Relaxed crystal structures

Sc4Zr3O12 (P-1), relaxed in r2SCAN:
{"group": "P-1", "cell": {"a": 6.219, "b": 6.102, "c": 6.165, "alpha": 99.21, "beta": 99.71, "gamma": 99.66}, "sites": [["Zr", "1a", 0, 0, 0], ["Zr", "2i", 0.1402, 0.3123, 0.6134], ["Sc", "2i", 0.6018, 0.1371, 0.3122], ["Sc", "2i", 0.3246, 0.6096, 0.1425], ["O", "2i", 0.3194, 0.9399, 0.0951], ["O", "2i", 0.099, 0.3238, 0.9416], ["O", "2i", 0.9375, 0.0828, 0.3232], ["O", "2i", 0.4165, 0.5761, 0.8183], ["O", "2i", 0.8247, 0.4271, 0.5814], ["O", "2i", 0.583, 0.8195, 0.4283]]}

Lu4Zr3O12 (P-1), relaxed in r2SCAN:
{"group": "P-1", "cell": {"a": 6.266, "b": 6.433, "c": 6.287, "alpha": 99.78, "beta": 99.42, "gamma": 98.95}, "sites": [["Zr", "1a", 0, 0, 0], ["Zr", "2i", 0.1499, 0.3258, 0.6047], ["Lu", "2i", 0.6108, 0.135, 0.3015], ["Lu", "2i", 0.307, 0.6107, 0.1355], ["O", "2i", 0.3162, 0.9403, 0.0706], ["O", "2i", 0.0814, 0.3111, 0.9206], ["O", "2i", 0.9666, 0.108, 0.3232], ["O", "2i", 0.4161, 0.5683, 0.8132], ["O", "2i", 0.8264, 0.4262, 0.5722], ["O", "2i", 0.5847, 0.8218, 0.4196]]}

Sc4Zr3O12 (R3), relaxed in r2SCAN:
{"group": "R3", "cell": {"a": 9.391, "c": 8.696}, "sites": [["Sc", "3a", 0, 0, 0], ["Zr", "9b", 0.1223, 0.405, 0.0262], ["Sc", "9b", 0.8816, 0.5877, 0.9923], ["O", "9b", 0.2009, 0.0234, 0.1252], ["O", "9b", 0.7833, 0.9629, 0.8973], ["O", "9b", 0.1453, 0.4502, 0.2826], ["O", "9b", 0.8431, 0.5437, 0.7343]]}

Mg2Zr5O12 (P1), relaxed in r2SCAN:
{"group": "P1", "cell": {"a": 6.064, "b": 6.202, "c": 6.123, "alpha": 100.11, "beta": 99.15, "gamma": 99}, "sites": [["Mg", "1a", 0, 0, 0], ["Mg", "1a", 0.1354, 0.3031, 0.5833], ["Zr", "1a", 0.6091, 0.1304, 0.2987], ["Zr", "1a", 0.2838, 0.5935, 0.1149], ["Zr", "1a", 0.8647, 0.6992, 0.3911], ["Zr", "1a", 0.3877, 0.8631, 0.7011], ["Zr", "1a", 0.7093, 0.3839, 0.8533], ["O", "1a", 0.3205, 0.9271, 0.0758], ["O", "1a", 0.0746, 0.3165, 0.9145], ["O", "1a", 0.9266, 0.0602, 0.3262], ["O", "1a", 0.6787, 0.0671, 0.9242], ["O", "1a", 0.9253, 0.6705, 0.0642], ["O", "1a", 0.0561, 0.8806, 0.6864], ["O", "1a", 0.4533, 0.5885, 0.8238], ["O", "1a", 0.8119, 0.4222, 0.5577], ["O", "1a", 0.5691, 0.816, 0.4212], ["O", "1a", 0.5677, 0.4174, 0.1698], ["O", "1a", 0.1832, 0.572, 0.416], ["O", "1a", 0.4252, 0.1732, 0.5782]]}
